Relaxed surfaces of Cu2NiO4 (C2/c)

Miller indices refer to the conventional cell with roughly a = 7.5 Å, b = 9.7 Å, c = 5.4 Å, beta = 133.4°. A slab's termination, or an adsorbate's site, needn't be the most stable one. Unless it was free, the lattice is the bulk crystal's, which may come from another functional.

A (010) slab (24 Cu, 12 Ni and 48 O atoms), relaxed in r2SCAN+U:
84
Lattice="5.2848 0 0 -0.507 10.6992 0 0 0 28.5423" pbc="T T F"
O 2.465 1.347 7.988
O 5.064 4 7.987
O 2.211 6.696 7.988
O 4.81 9.349 7.986
Cu 1.003 5.343 8.152
Cu 0.749 10.692 8.152
O 2.33 4.084 8.336
O 2.077 9.434 8.335
O -0.056 1.263 8.364
O -0.309 6.613 8.364
Ni 1.137 2.674 8.786
Ni 0.884 8.024 8.786
Cu 3.711 1.293 9.386
Cu 3.83 4.067 9.382
Cu 3.457 6.643 9.386
Cu 3.577 9.417 9.382
O 2.176 1.719 10.324
O 0.077 3.656 10.319
O 1.923 7.069 10.323
O -0.177 9.006 10.318
O 4.749 1.083 11.011
O 2.798 4.293 10.992
O 4.496 6.433 11.01
O 2.544 9.643 10.992
Ni 1.254 0.017 11.197
Ni 1.001 5.367 11.197
Cu 2.443 2.717 11.861
Cu 5.098 2.662 11.864
Cu 4.845 8.012 11.864
Cu 2.19 8.067 11.861
Ni 3.898 0.012 12.614
Ni 3.644 5.362 12.614
O 2.128 1.105 12.688
O 0.129 4.274 12.686
O 1.875 6.455 12.688
O -0.124 9.624 12.686
O 4.917 1.7 13.408
O 2.631 3.692 13.401
O 4.663 7.049 13.408
O 2.377 9.042 13.401
Cu 1.195 1.359 14.278
Cu 1.068 4.033 14.278
Cu 0.942 6.708 14.278
Cu 0.815 9.383 14.278
O 2.758 1.018 15.147
O 2.505 6.367 15.147
O 4.791 4.375 15.154
O 4.538 9.724 15.154
O 0.262 1.612 15.868
Ni 3.777 2.705 15.941
O 2.007 3.793 15.87
O 0.008 6.962 15.868
Ni 3.524 8.054 15.941
O 1.754 9.142 15.87
Cu 5.232 0 16.695
Cu 2.577 0.055 16.691
Cu 4.978 5.35 16.695
Cu 2.323 5.405 16.691
Ni 1.136 2.7 17.359
Ni 0.883 8.05 17.359
O 2.926 1.634 17.545
O 2.673 6.984 17.545
O 4.624 3.774 17.563
O 4.37 9.124 17.563
O 0.214 0.998 18.232
O 2.06 4.411 18.237
O -0.039 6.348 18.232
O 1.806 9.761 18.237
Cu 3.964 1.425 19.169
Cu 3.591 4.001 19.173
Cu 3.711 6.774 19.169
Cu 3.338 9.35 19.173
Ni 1.253 0.044 19.77
Ni 0.999 5.394 19.77
O 2.446 1.455 20.191
O 5.091 3.984 20.22
O 2.192 6.805 20.191
O 4.837 9.334 20.22
Cu 1.134 2.725 20.404
Cu 0.88 8.075 20.403
O 5.21 1.372 20.568
O 2.357 4.069 20.569
O 4.956 6.721 20.567
O 2.104 9.418 20.569

A (11-2) slab (24 Cu, 12 Ni and 48 O atoms, net moment 0.9 μB), relaxed in r2SCAN+U with the first 33 atoms held:
84
Lattice="6.044 0 0 0.6795 9.5966 0 0 0 28.2512" pbc="T T F"
O 0.776 3.338 11.821
O 3.899 9.116 11.75
O 1.52 5.917 12.198
Ni 3.322 7.087 12.162
O 5.41 7.246 12.211
Cu 2.262 4.253 12.352
Cu 5.284 4.253 12.352
Cu 5.624 9.052 12.352
O 5.158 1.261 12.494
Ni 1.202 1.419 12.543
O 3.004 2.589 12.507
O 3.748 5.168 12.884
O 1.305 8.987 12.955
Cu 6.415 6.38 13.522
O 5.481 3.773 14.09
O 3.038 7.592 14.161
O 3.103 0.574 14.538
Ni 4.905 1.744 14.502
O 0.948 1.902 14.551
Cu 1.162 3.708 14.692
Cu 1.502 8.507 14.692
Cu 4.524 8.507 14.692
O 1.376 5.514 14.834
O 5.266 6.843 14.847
Ni 3.464 5.673 14.883
O 6.01 9.422 15.224
O 2.887 3.644 15.295
Cu 1.953 1.037 15.862
O 1.699 8.026 16.43
O 4.62 2.248 16.501
Ni 1.123 5.997 16.842
O 5.365 4.827 16.878
O 3.21 6.156 16.891
O 5.303 0.96 7.152
O 4.837 3.933 7.402
Cu 4.303 5.695 7.436
O 3.735 7.388 7.393
Ni 5.029 8.921 7.549
O 1.404 8.641 7.644
Cu 1.012 0.855 7.67
O 1.294 2.672 7.944
Cu 0.449 4.322 8.083
O 2.835 0.61 8.245
Ni 4.186 2.193 8.207
O 5.912 6.056 8.244
Cu 2.465 7.6 8.744
O 1.637 4.823 9.39
O 5.186 8.726 9.509
O 5.325 1.726 9.838
Ni 1.235 2.793 9.929
O 3.233 2.999 9.878
Cu 3.385 4.821 9.909
Cu 2.988 0.02 10.031
Cu 6.029 0.003 9.984
O 3.525 6.638 10.043
Ni 5.592 6.751 10.131
O 1.358 7.92 10.145
O 1.472 0.899 10.574
O 5.085 4.782 10.605
Cu 4.179 2.156 11.211
Cu 3.083 3.149 17.033
Cu 6.097 3.149 17.038
Cu 3.422 7.953 17.031
O 2.981 0.168 17.165
Ni 5.06 0.353 17.173
O 0.798 1.468 17.197
O 1.547 4.065 17.516
O 5.168 7.868 17.52
Cu 4.224 5.299 18.21
O 3.243 2.642 18.785
O 0.848 6.458 18.894
Ni 2.985 0.65 19.166
O 4.975 0.859 19.212
Cu 5.48 7.654 19.301
Cu 4.941 2.684 19.421
Ni 1.173 4.544 19.403
O 5.226 4.452 19.483
O 3.03 5.638 19.544
Cu 2.308 7.302 19.604
O 3.838 8.325 19.8
Cu 0.543 0.74 20.148
O 0.544 2.582 20.129
O 1.09 8.54 20.19
O 2.167 0.793 20.865

A (11-1) slab (24 Cu, 12 Ni and 48 O atoms), relaxed in r2SCAN+U with the first 30 atoms held:
84
Lattice="6.044 0 0 -1.5201 9.709 0 0 0 28.0175" pbc="T T F"
Cu 4.944 0.65 11.696
Cu 1.162 5.505 11.696
O 0.625 0.885 12.255
O 2.887 5.739 12.255
O 0.948 3.855 12.443
O 3.21 8.709 12.443
Ni 4.905 3.692 12.476
Ni 1.123 8.547 12.476
O 3.103 2.684 13.071
O -0.679 7.539 13.071
O 2.359 0.243 13.984
Cu 0.822 1.301 14.009
Cu 3.844 1.301 14.009
O 5.33 2.359 14.033
Cu 1.953 3.728 14.009
O 4.62 5.098 13.984
Cu 0.062 6.155 14.009
Cu 3.084 6.155 14.009
O 1.548 7.213 14.033
Cu 4.215 8.583 14.009
O 0.804 4.772 14.946
O 3.066 9.626 14.946
Ni 5.046 3.764 15.542
Ni 1.264 8.619 15.542
O 2.959 3.602 15.575
O -0.823 8.456 15.575
O 1.019 1.717 15.763
O 3.281 6.572 15.763
Cu 2.745 1.951 16.322
Cu -1.037 6.806 16.322
O 4.44 4.447 7.437
Cu -0.006 9.013 7.363
O 2.39 0.84 7.544
O 3.776 3.357 7.607
O -0.829 7.503 7.83
Ni 1.196 2.345 8.186
Ni 3.322 7.348 8.267
O 5.444 1.588 8.356
O 1.571 6.495 8.38
O 0.71 4.084 8.757
O 2.882 9.043 8.919
Cu 5.966 0.138 9.343
Cu 2.913 0.363 9.304
Cu 4.292 2.631 9.336
Cu 2.182 4.98 9.254
Cu 5.224 4.998 9.269
Cu 0.295 7.399 9.379
O 3.678 5.984 9.566
O 1.372 1.208 9.763
O 2.868 3.48 10.122
O -0.928 8.374 10.309
O 5.056 2.328 10.991
O 1.272 7.187 10.96
O -0.579 5.31 11.148
O 3.194 0.45 11.159
Ni 1.951 2.158 11.425
Ni 4.18 6.966 11.373
Ni 5.771 0.491 16.645
Ni 1.955 5.298 16.593
O 4.486 2.147 16.869
O 0.713 7.007 16.858
O 4.895 5.128 17.026
O 2.635 0.269 17.057
O 3.315 8.791 17.708
O 1.04 3.977 17.897
O 2.535 6.249 18.254
O 0.229 1.473 18.451
Cu 3.612 0.058 18.639
Cu 4.727 2.459 18.748
Cu -0.385 4.826 18.682
Cu 0.994 7.094 18.713
Cu 3.985 7.319 18.674
Cu 1.726 2.476 18.765
O -0.495 8.122 19.099
O 3.197 3.372 19.262
O 2.336 0.961 19.638
O 4.506 5.869 19.661
Ni 0.585 0.109 19.751
Ni 2.711 5.111 19.831
O 3.217 9.663 20.188
O 0.13 4.102 20.413
O 1.517 6.617 20.474
O 5.513 3.01 20.581
Cu 2.393 8.153 20.654

A (11-1) slab (40 Cu, 20 Ni and 80 O atoms), relaxed in r2SCAN+U with the first 30 atoms held:
140
Lattice="6.044 0 0 -1.5201 9.709 0 0 0 37.2691" pbc="T T F"
Cu 2.745 1.951 16.322
Cu -1.037 6.806 16.322
O 4.47 2.185 16.88
O 0.688 7.04 16.88
Ni 0.443 0.139 17.102
O 2.53 0.301 17.069
Ni 2.705 4.993 17.102
O 4.792 5.155 17.069
O 0.903 3.985 17.697
O 3.165 8.84 17.697
Cu 3.536 0.175 18.635
O 0.159 1.544 18.61
Cu 1.645 2.602 18.635
Cu 4.667 2.602 18.635
Cu -0.246 5.029 18.635
O 2.421 6.398 18.61
Cu 0.885 7.456 18.635
Cu 3.907 7.456 18.635
O 3.131 3.66 18.659
O -0.651 8.514 18.659
O 2.387 1.218 19.572
O 4.648 6.073 19.572
O 4.541 0.048 20.201
Ni 0.585 0.211 20.167
O 0.759 4.903 20.201
Ni 2.846 5.065 20.167
O 4.864 3.018 20.389
O 1.082 7.873 20.389
Cu 0.545 3.252 20.947
Cu 2.807 8.107 20.947
O 4.081 3.425 7.349
Cu 0.031 9.103 7.35
O 4.46 4.64 7.38
O 2.451 0.912 7.601
O -0.817 7.59 7.795
Ni 3.339 7.408 8.226
O 5.591 1.594 8.284
O 1.575 6.59 8.309
Ni 1.328 2.44 8.376
O 0.658 4.187 8.672
O 2.905 9.101 8.871
Cu 2.165 5.051 9.128
Cu 4.38 2.638 9.182
Cu 5.193 5.068 9.216
Cu 5.996 0.147 9.321
Cu 2.948 0.383 9.326
Cu 0.301 7.458 9.336
O 3.652 6.021 9.538
O 2.784 3.393 9.737
O 1.386 1.16 9.834
O -0.943 8.371 10.296
O 5.073 2.363 10.918
O 1.32 7.242 10.892
O -0.557 5.346 11.075
O 3.238 0.464 11.166
Ni 4.18 6.975 11.369
Ni 1.983 2.133 11.452
Cu 1.191 5.572 11.61
Cu 4.985 0.711 11.678
O 0.646 0.9 12.331
O 2.904 5.73 12.255
Ni 5.009 3.695 12.422
O 0.999 3.896 12.385
Ni 1.205 8.548 12.427
O 3.234 8.747 12.444
O 3.093 2.7 13.012
O -0.733 7.515 13.014
O 2.368 0.244 14.003
Cu 3.849 1.309 14
O 5.332 2.383 14.035
Cu 1.947 3.763 13.987
O 4.624 5.081 13.971
Cu 0.053 6.149 13.982
Cu 3.071 6.144 14.019
O 1.535 7.221 14.011
Cu 4.202 8.602 14.006
Cu 0.81 1.302 14.073
O 0.809 4.793 14.938
O 3.082 9.657 14.957
Ni 5.035 3.76 15.548
Ni 1.255 8.609 15.546
O 2.954 3.601 15.562
O -0.822 8.454 15.566
O 1.006 1.73 15.811
O 3.275 6.573 15.767
O 2.276 3.485 21.502
O 4.545 8.328 21.459
Ni 4.297 1.449 21.723
O 0.33 1.604 21.703
Ni 0.517 6.298 21.721
O 2.597 6.457 21.707
O 2.47 0.401 22.312
O 4.743 5.265 22.331
Cu 2.481 3.914 23.25
O 0.22 7.675 23.234
Cu -1.302 8.756 23.196
O 4.704 0.105 23.266
Cu 1.35 1.456 23.263
O 4.017 2.837 23.258
Cu -0.546 3.909 23.287
O 0.928 4.977 23.298
Cu 3.604 6.296 23.282
Cu 1.702 8.75 23.269
O 0.241 2.543 24.255
O 2.459 7.358 24.257
O 2.318 1.312 24.825
Ni 4.347 1.511 24.842
Ni 0.543 6.363 24.847
O 4.553 6.162 24.884
O -1.139 9.159 24.938
O 2.647 4.328 25.014
Cu 0.567 9.348 25.591
Cu 4.361 4.487 25.659
Ni 3.569 7.925 25.817
Ni 1.372 3.084 25.9
O 2.313 9.594 26.103
O 0.064 4.712 26.194
O 4.232 2.816 26.377
O 0.478 7.695 26.35
O 0.45 1.687 26.973
O 4.166 8.899 27.435
O 2.768 6.666 27.531
O 1.899 4.037 27.732
Cu 1.075 0.202 27.948
Cu 5.251 2.601 27.933
Cu 2.604 9.675 27.943
Cu 0.359 4.99 28.053
Cu 3.387 5.008 28.141
Cu 1.172 7.42 28.087
O 2.647 0.958 28.397
O 4.894 5.872 28.597
Ni 4.224 7.618 28.893
Ni 2.213 2.65 29.044
O 3.977 3.469 28.961
O -0.039 8.465 28.985
O 0.324 2.469 29.475
O 3.1 9.147 29.668
Cu 5.521 0.956 29.919
O 1.092 5.419 29.889
O 1.471 6.633 29.919

A (021) slab (32 Cu, 16 Ni and 64 O atoms), relaxed in r2SCAN+U:
112
Lattice="9.5419 0 0 1.6833 9.4722 0 0 0 26.4839" pbc="T T F"
O 8.992 5.105 6.992
O 7.926 8.785 7.145
O 6.591 2.776 7.338
Cu 7.489 4.318 7.328
Cu 6.761 0.981 7.36
O 4.335 9.365 7.764
O 3.966 2.244 8.102
O 9.747 7.231 8.141
Cu 10.005 5.433 8.422
O 1.652 0.491 8.474
Cu 4.257 0.485 8.543
Cu 8.003 7.708 8.593
Cu 2.4 2.9 8.69
O 0.713 3.622 8.734
O 6.531 5.259 8.74
O 3.641 5.439 8.68
O 7.951 0.785 8.764
Ni 5.55 3.124 9.009
O 6.292 8.18 8.986
Ni 5.062 6.651 9.127
Ni 1.706 7.8 9.212
Ni 8.953 2.34 9.254
O 5.439 1.24 9.825
O 1.425 5.975 9.927
O 7.371 3.268 10.091
O 3.487 7.929 10.061
Cu 2.256 0.241 10.24
Cu 6.969 0.244 10.235
Cu 2.943 4.945 10.246
Cu 7.727 5.07 10.166
O 8.079 6.843 10.31
O 2.419 2.046 10.462
O 4.448 3.872 10.569
O 10.122 8.642 10.638
O 5.224 6.435 11.114
O 9.191 1.774 11.158
Ni 4.245 1.982 11.448
Ni 9.811 6.673 11.468
O 8.917 4.85 11.554
Cu 0.041 0.025 11.749
O 3.368 0.07 11.679
Cu 7.527 2.404 11.744
Cu 5.587 4.714 11.712
Cu 3.623 7.117 11.735
O 7.846 9.34 11.832
O 2.227 4.604 11.904
Ni 6.97 7.467 12.003
Ni 1.388 2.703 12.069
O 5.932 3.024 12.307
O 2.081 7.812 12.344
O 1.15 0.84 12.939
O 6.714 5.581 12.872
O 3.161 2.697 13.112
O 8.737 7.417 13.084
Cu 8.198 4.502 13.194
Cu 9.055 9.216 13.219
Cu 3.455 4.493 13.269
Cu 4.312 9.206 13.294
O 7.666 1.539 13.377
O 3.773 6.291 13.404
O 9.677 3.396 13.55
O 5.797 8.127 13.616
O 10.429 5.896 14.144
O 4.895 1.213 14.181
Ni 9.439 1.533 14.419
Ni 5.54 6.241 14.485
O 10.283 9.105 14.584
Cu 3.3 1.832 14.745
Cu 1.244 4.211 14.739
O 4.665 4.369 14.656
O 7.459 4.166 14.81
Cu 8.888 6.592 14.754
Cu 6.923 8.994 14.777
O 3.594 8.859 14.935
Ni 6.582 2.254 15.04
Ni 2.7 7.036 15.021
O 1.636 2.462 15.331
O 7.286 7.274 15.374
O 2.389 5.066 15.85
O 6.379 0.364 15.92
O 8.408 2.19 16.026
Cu 8.571 3.995 16.249
O 4.432 6.866 16.179
Cu 9.567 8.763 16.242
Cu 3.858 3.993 16.253
Cu 4.784 8.638 16.323
O 3.456 0.968 16.397
O 9.023 5.78 16.427
O 1.543 7.733 16.561
O 5.388 2.997 16.664
Ni 1.874 1.897 17.234
Ni 1.263 5.908 17.276
Ni 7.449 7.058 17.362
Ni 5.277 1.112 17.48
O 6.219 5.529 17.504
O 2.876 3.451 17.724
O 5.98 8.45 17.748
O 0.572 0.614 17.754
Cu 8.427 1.336 17.798
O 8.87 8.27 17.808
Cu 6.57 3.751 17.946
Cu 4.507 6 17.895
O 9.176 3.745 18.014
Cu 2.505 8.275 18.066
O 2.763 6.477 18.346
O 6.862 1.993 18.386
O 8.176 4.342 18.724
Cu 4.066 3.255 19.128
O 4.236 1.46 19.15
Cu 5.022 9.39 19.161
O 4.584 4.923 19.344
O 3.518 8.603 19.496

A (51-2) slab (32 Cu, 16 Ni and 64 O atoms, net moment 2.6 μB), relaxed in r2SCAN+U with the first 43 atoms held:
112
Lattice="6.1539 0 0 -0.2949 15.4227 0 0 0 25.2527" pbc="T T F"
O 1.268 1.06 10.449
O 2.544 14.502 10.57
O 0.683 12.193 10.898
Cu 3.046 0.837 10.965
O 5.114 4.903 11.032
O 3.254 2.595 11.36
O 4.825 0.614 11.481
Ni 6.108 2.25 11.564
O 1.208 3.91 11.641
Cu 0.49 5.631 11.68
Cu 3.567 5.631 11.68
O 5.926 7.352 11.719
Cu 3.42 13.343 11.68
Ni 1.026 9.012 11.796
O 2.309 10.648 11.879
O 3.881 8.668 12
O 2.02 6.359 12.328
Cu 4.088 10.425 12.395
O 0.002 14.492 12.462
O 4.295 12.183 12.79
O 5.866 10.202 12.911
Ni 0.996 11.839 12.994
O 1.109 1.518 13.15
Cu 4.756 7.508 13.11
O 2.249 13.498 13.071
Cu 1.532 15.22 13.11
Cu 4.609 15.22 13.11
Ni 2.362 3.178 13.226
O 3.646 4.814 13.309
O 5.217 2.833 13.43
O 3.356 0.525 13.758
Cu 5.424 4.591 13.825
O 1.339 8.657 13.893
O 5.632 6.349 14.22
O 1.049 4.368 14.341
Ni 2.332 6.004 14.424
Cu 6.093 1.674 14.54
O 3.586 7.664 14.501
Cu 2.868 9.385 14.54
Cu 5.945 9.385 14.54
O 2.151 11.107 14.58
Ni 3.404 12.766 14.657
O 4.687 14.403 14.739
O 1.542 6.586 6.849
O 1.505 2.817 7.246
Cu -0.038 7.413 7.22
Cu 3.06 7.58 7.186
O 4.628 8.475 7.177
O 3.95 5.958 7.308
O 2.287 9.296 7.36
Ni 2.375 4.878 7.546
O 2.389 1.781 7.566
O 4.969 13.244 7.56
Ni 4.087 10.209 7.779
O -0.103 10.787 7.78
Cu 0.455 12.526 8.04
Cu 5.558 15.019 8.088
O 4.221 0.288 8.214
Cu 4.051 2.071 8.545
O 2.193 12.101 8.529
O 0.97 14.216 8.499
Cu 1.01 9.553 8.688
Cu 0.972 1.861 8.796
O 3.544 3.799 8.814
Ni 3.317 13.802 8.777
Ni 4.787 5.393 9.072
O 6.013 7.002 9.063
O 1.392 4.974 9.244
O 5.585 2.479 9.455
Cu 1.658 6.763 9.575
O 3.798 10.574 9.675
O 1.949 8.505 9.864
O 3.46 6.533 10.082
O -0.1 9.723 10.181
Cu 2.23 11.379 10.201
Cu 5.309 11.429 10.229
Cu 2.362 3.773 10.253
Ni 4.746 8.137 10.274
O 4.587 13.137 10.268
Ni 0.509 14.243 10.525
O 0.065 12.397 14.796
O 4.398 10.176 15.073
Cu 0.287 14.134 15.214
O 2.662 2.739 15.385
Ni 3.507 0.235 15.641
O 0.849 0.48 15.605
O 2.069 13.94 15.655
O 4.901 1.824 15.965
Cu 4.158 3.542 16.046
Cu 1.153 3.564 16.044
Cu 0.971 11.364 16.004
O 3.155 5.065 16.141
Ni 5.844 6.515 16.176
O -0.127 8.7 16.266
O 1.609 6.894 16.41
O 5.723 4.426 16.454
Cu 1.619 8.666 16.866
O 3.708 12.533 16.934
Ni 4.481 10.002 17.001
Cu 3.306 6.62 17.078
O 1.961 10.386 17.141
Ni 0.029 1.017 17.316
O 5.839 11.473 17.327
Cu 2.183 13.353 17.429
O 3.302 8.419 17.513
O 1.185 2.538 17.601
Cu 5.25 13.203 17.566
O 3.296 15.322 17.61
Cu 2.603 1.449 17.8
O 4.906 6.397 17.797
O 4.692 15.027 17.956
O 0.658 13.931 18.1

A (11-2) slab (24 Cu, 12 Ni and 48 O atoms, net moment 2 μB), relaxed in r2SCAN+U with the first 28 atoms held:
84
Lattice="6.044 0 0 0.6795 9.5966 0 0 0 27.6125" pbc="T T F"
Cu 1.953 1.037 11.75
O 1.699 8.026 12.318
O 4.62 2.248 12.389
Ni 1.123 5.997 12.73
O 5.365 4.827 12.766
O 3.21 6.156 12.779
Cu 3.084 3.163 12.92
Cu 6.106 3.163 12.92
Cu 3.424 7.962 12.92
O 2.959 0.171 13.061
Ni 5.046 0.329 13.11
O 0.804 1.499 13.074
O 1.548 4.078 13.451
O 5.149 7.897 13.522
Cu 4.215 5.29 14.09
O 3.281 2.683 14.658
O 0.838 6.502 14.729
Ni 2.705 0.654 15.07
O 4.792 0.812 15.119
O 1.583 9.081 15.106
Cu 5.007 2.618 15.26
Cu 2.324 7.417 15.26
Cu 5.346 7.417 15.26
O 5.221 4.424 15.401
O 3.066 5.753 15.415
Ni 1.264 4.583 15.45
O 3.81 8.332 15.791
O 0.688 2.554 15.862
O 4.087 8.936 7.381
O 0.533 3.506 7.615
Cu 3.209 1.091 7.754
O 1.583 6.093 7.995
Cu 2.105 4.352 8.08
O 5.448 7.178 8.123
Cu 5.749 8.959 8.14
Ni 3.453 7.126 8.178
Cu 5.129 4.231 8.344
O 5.038 1.189 8.378
O 2.641 2.639 8.375
Ni 0.863 1.711 8.492
O 3.633 5.162 8.706
O 1.4 9.112 8.804
Cu 6.455 6.391 9.386
O 5.426 3.762 10.078
O 3.057 7.601 10.078
O 3.117 0.577 10.418
Ni 4.877 1.697 10.435
O 0.895 1.926 10.491
Cu 1.149 3.727 10.599
Cu 1.533 8.543 10.561
Cu 4.555 8.5 10.574
O 1.395 5.526 10.715
O 5.278 6.818 10.712
Ni 3.433 5.647 10.765
O 6.03 9.416 11.116
O 2.884 3.641 11.179
Cu 6.471 9.54 16.428
O 5.531 6.93 17.002
O 2.406 1.158 17.053
Ni 4.99 4.95 17.409
O 3.155 3.761 17.473
O 0.992 5.047 17.471
Cu 0.867 2.028 17.616
Cu 3.883 2.079 17.589
Cu 1.221 6.849 17.578
O 1.46 8.652 17.696
O 4.636 0.414 17.75
Ni 3.546 8.865 17.759
O 5.386 2.981 18.088
O 2.984 6.799 18.073
Cu 1.983 4.179 18.803
O 1.029 1.443 19.376
O 4.773 5.479 19.486
Ni 1.421 8.894 19.709
O 3.279 9.279 19.709
Cu 3.31 6.488 19.838
Cu 2.78 1.474 19.944
O 5.769 8.029 19.9
O 2.995 3.305 20.038
Ni 4.97 3.498 19.961
Cu 6.306 6.308 20.06
O 0.802 4.544 20.167
O 1.8 7.196 20.514
O 4.507 1.631 20.597

A (001) slab (24 Cu, 12 Ni and 48 O atoms), relaxed in r2SCAN+U with the first 34 atoms held:
84
Lattice="6.044 0 0 2.8791 11.6664 0 0 0 26.0168" pbc="T T F"
O 5.087 4.095 10.92
O 3.504 9.928 10.92
O 5.158 0.16 11.247
O 3.576 5.993 11.247
Ni 1.202 0.285 11.356
Ni 5.663 6.118 11.356
O 0.776 2.332 11.465
O 5.238 8.165 11.465
O 3.004 1.371 11.792
O 7.465 7.204 11.792
Cu 2.262 2.957 12.319
Cu 5.284 2.957 12.319
Cu 3.702 8.791 12.319
Cu 6.724 8.791 12.319
O 1.52 4.544 12.845
O 5.982 10.377 12.845
O 3.748 3.582 13.172
O 8.209 9.416 13.172
Ni 3.322 5.63 13.281
Ni 7.784 11.463 13.281
O 5.41 5.755 13.39
O 3.827 11.588 13.39
O 5.481 1.82 13.717
O 3.899 7.653 13.717
Cu 1.162 1.519 14.243
Cu 6.415 4.436 14.243
Cu 5.624 7.353 14.243
Cu 4.833 10.269 14.243
O 2.887 1.219 14.769
O 7.349 7.052 14.769
O 1.376 3.117 15.097
O 5.838 8.95 15.097
Ni 3.464 3.242 15.206
Ni 7.925 9.076 15.206
O 3.023 1.438 7.301
O 7.485 7.271 7.301
O 2.955 5.201 7.633
O 7.416 11.035 7.633
Ni 4.085 2.9 7.86
O 5.257 4.343 7.932
Ni 2.503 8.733 7.86
O 3.675 10.176 7.932
Cu 3.038 0.005 8.442
Cu 6.038 0.05 8.37
Cu 1.455 5.838 8.442
Cu 4.455 5.883 8.37
O 5.339 1.707 8.942
O 3.757 7.54 8.942
O 1.48 0.659 9.278
O 5.941 6.492 9.278
Ni 1.114 2.627 9.505
Ni 5.575 8.46 9.505
O 3.14 2.786 9.612
O 7.601 8.619 9.612
O 1.603 4.628 9.798
O 6.065 10.461 9.798
Cu 4.172 1.486 10.409
Cu 3.356 4.413 10.378
Cu 2.59 7.319 10.409
Cu 7.817 10.246 10.378
O 3.009 5.27 15.353
O 7.47 11.104 15.353
O 5.236 4.307 15.637
O 3.653 10.14 15.637
Cu 3.016 0.039 16.157
Cu 0.04 0.056 16.211
Cu 4.502 5.89 16.211
Cu 7.477 5.872 16.157
O 5.439 1.702 16.732
O 3.857 7.535 16.732
O 1.543 0.722 16.958
Ni 1.18 2.64 16.985
O 6.005 6.555 16.958
Ni 5.642 8.473 16.985
O 3.179 2.976 17.345
O 7.641 8.809 17.345
O 1.311 4.578 17.498
O 5.773 10.411 17.498
Cu 4.196 1.636 18.091
Cu 2.614 7.469 18.091
Cu 2.953 4.553 18.222
Cu 7.415 10.386 18.222
O 4.647 0.226 19.067
O 3.065 6.059 19.067

A (31-1) slab (40 Cu, 20 Ni and 80 O atoms), relaxed in r2SCAN+U:
140
Lattice="6.1539 0 0 2.0832 19.389 0 0 0 25.5152" pbc="T T F"
O 2.44 1.938 7.119
O 7.349 17.336 7.534
O 3.74 10.698 7.719
O 5.934 7.19 7.762
Cu 7.964 19.156 7.802
O 4.235 0.447 7.881
Cu 4.028 2.295 7.887
O 3.64 4.088 7.907
O 4.596 13.358 7.942
Cu 0.979 2.026 8.077
O 1.244 5.255 8.135
Ni 5.038 5.503 8.146
Cu 2.21 11.425 8.144
Cu 5.248 11.589 8.068
O 6.864 12.411 8.105
Cu 2.816 16.631 8.111
Cu 1.566 7.044 8.248
O 2.214 14.866 8.157
Ni 6.398 14.276 8.254
O 3.365 18.356 8.286
O 5.989 9.954 8.468
O 5.607 2.756 8.644
O 1.841 8.788 8.568
O 4.567 16.265 8.655
Ni 5.679 18.02 8.651
O 3.415 6.869 8.758
Ni 4.778 8.451 8.767
Cu 2.326 4.228 9.205
Cu 3.345 13.78 9.233
O 1.267 1.405 9.845
O 2.216 11.266 9.977
O 5.066 5.419 10.079
Ni 7.094 9.613 10.127
O 6.159 14.942 10.067
O 6.967 17.555 10.208
Ni 2.912 18.711 10.302
Cu 3.059 1.394 10.375
O 5.907 7.917 10.385
O 3.867 9.282 10.42
Cu 4.603 15.828 10.422
Cu 7.687 15.867 10.434
O 4.898 18.926 10.368
O 3.238 3.188 10.456
Cu 6.633 6.208 10.546
Cu 3.511 6.258 10.517
Cu 4.055 11.095 10.494
O 4.301 12.89 10.538
O 1.184 4.464 10.631
O 2.243 14.159 10.681
Ni 6.085 2.762 10.75
O 3.075 16.75 10.903
O 4.799 1.229 10.953
Ni 7.09 12.566 11.017
O 1.988 7.033 11.1
O 5.83 10.957 11.096
Cu 5.838 17.942 11.596
Cu 4.73 8.284 11.718
O 3.627 5.649 12.237
O 1.299 9.534 12.246
O 4.669 15.362 12.207
O 2.435 19.199 12.185
Ni 2.364 4.007 12.279
Ni 3.415 13.702 12.306
O 1.153 2.337 12.447
O 5.254 3.689 12.532
O 2.142 12.064 12.559
Cu 1.871 0.65 12.738
Cu 4.932 0.635 12.662
O 6.198 13.393 12.66
Cu 5.428 5.49 12.754
Cu 2.831 10.329 12.77
Cu 5.925 10.344 12.846
Cu 6.47 15.184 12.754
O 6.742 16.975 12.848
O 4.644 18.304 12.949
O 5.602 7.29 12.976
O 3.55 8.642 13.061
Ni 2.338 6.972 13.229
Ni 3.37 16.666 13.203
O 3.404 1.445 13.262
O 1.076 5.33 13.271
O 4.35 11.169 13.324
O 2.116 15.005 13.302
Cu 6.126 2.695 13.79
Cu 7.102 12.425 13.912
O 5.027 0.022 14.412
O 2.714 3.946 14.408
Ni 5.849 17.802 14.491
O 6.058 9.75 14.555
O 3.711 13.617 14.605
Ni 4.771 8.217 14.758
O 4.542 16.209 14.828
O 3.518 6.515 14.877
Cu 1.191 4.721 14.991
Cu 4.224 4.771 14.963
O 2.485 17.478 14.97
Cu 2.731 19.273 15.014
O 0.835 1.697 15.088
O 4.949 3.062 15.123
O 1.464 7.791 15.053
Cu 1.644 9.585 15.134
O 1.888 11.442 15.14
Cu 2.183 14.54 15.087
Cu 5.253 14.501 15.074
Ni 3.874 11.656 15.206
O 5.973 12.813 15.3
Ni 3.762 1.366 15.38
O 5.79 5.56 15.43
O 6.781 15.426 15.442
O 4.57 19.102 15.53
O 3.436 9.574 15.664
Cu 2.377 6.75 16.303
Cu 3.441 16.588 16.275
Ni 6.077 2.528 16.741
O 1.287 4.11 16.75
O 2.86 2.19 16.938
O 5.249 8.223 16.865
Ni 7.261 12.347 16.857
O 2.219 14.102 16.854
O 4.867 1.025 17.04
O 3.421 12.011 17.222
Cu 3.136 3.934 17.259
Ni 6.542 16.093 17.254
Ni 5.82 5.475 17.363
O 3.458 5.723 17.373
Cu 3.724 8.952 17.431
Cu 3.971 13.737 17.397
O 4.572 15.502 17.351
O 6.075 17.958 17.402
Cu 7.691 18.779 17.44
Cu 4.576 18.944 17.364
O 1.062 6.89 17.601
Cu 6.828 8.683 17.621
O 6.622 10.531 17.627
O 2.189 17.01 17.566
O 4.922 3.788 17.746
Cu 4.976 11.211 17.705
O 0.962 0.282 17.79
O 5.591 13.031 17.974
O 2.262 9.04 18.389
